Relaxed structures: Pm-3m RuAl(110) on F-43m InP(110)

2 cells of RuAl(110) on 1 of InP(110), with [1-10] along [1-10]; the film is strained by −1.2% and −1.2% in the plane and +1.0% along its normal. The learned potential PET-MAD placed the film on the substrate, for up to three pairs of terminations. DFT then relaxed up to 6 Å on each side of the interface, with the rest of the substrate held and the rest of the film rigid, and the same atoms of each slab alone.

The interface (12 Al, 11 In, 11 P and 12 Ru atoms), relaxed in r2SCAN+rVV10:
46
Lattice="4.162 0 0 0 5.886 0 0 0 48" pbc="T T F"
P 2.079 4.235 7.119
In 4.16 5.468 7.78
In 2.084 2.93 9.339
P 0.002 1.466 9.439
P 2.082 4.383 11.473
In 0.002 5.865 11.533
P 0 1.472 13.579
In 2.081 2.943 13.579
In 0 0 15.66
P 2.081 4.415 15.66
P 0 1.472 17.741
In 2.081 2.943 17.741
In 0 0 19.822
P 2.081 4.415 19.822
P 0 1.472 21.903
In 2.081 2.943 21.903
In 0 0.001 23.973
P 2.083 4.42 23.998
P 0.047 1.489 26.031
In 2.147 2.972 26.105
In 3.986 0 28.042
P 1.786 4.065 28.418
Ru 2.051 5.682 30.079
Ru 2.009 2.708 30.216
Al 4.098 4.14 30.448
Al 4.111 1.285 30.457
Al 2.028 1.228 32.448
Al 2.03 4.191 32.368
Ru 4.114 5.65 32.423
Ru 4.106 2.714 32.477
Ru 2.025 2.717 34.539
Ru 2.024 5.651 34.535
Al 4.106 1.234 34.567
Al 4.106 4.193 34.566
Al 2.026 1.243 36.664
Ru 4.108 2.715 36.679
Al 2.026 4.186 36.664
Ru 4.108 5.658 36.679
Al 4.109 1.243 38.797
Ru 2.027 2.714 38.769
Al 4.109 4.186 38.797
Ru 2.027 5.657 38.769
Al 2.027 1.244 40.863
Ru 4.107 2.716 40.894
Al 2.027 4.187 40.863
Ru 4.107 5.659 40.894

The strained slab of Pm-3m RuAl(110) alone (12 Al and 12 Ru atoms), relaxed in r2SCAN+rVV10:
24
Lattice="4.162 0 0 0 5.886 0 0 0 24" pbc="T T F"
Al 4.112 1.27 6.732
Ru 2.031 2.741 6.715
Al 4.112 4.213 6.733
Ru 2.031 5.684 6.715
Al 2.031 1.27 8.824
Ru 4.112 2.741 8.836
Al 2.031 4.213 8.824
Ru 4.112 5.684 8.836
Al 4.112 1.269 10.943
Ru 2.03 2.741 10.934
Al 4.112 4.212 10.943
Ru 2.03 5.684 10.934
Al 2.029 1.269 13.051
Ru 4.111 2.741 13.066
Al 2.029 4.212 13.051
Ru 4.111 5.684 13.066
Al 4.111 1.269 15.184
Ru 2.03 2.74 15.156
Al 4.111 4.212 15.184
Ru 2.03 5.683 15.156
Al 2.029 1.27 17.249
Al 2.029 4.213 17.249
Ru 4.11 2.742 17.281
Ru 4.11 5.685 17.281
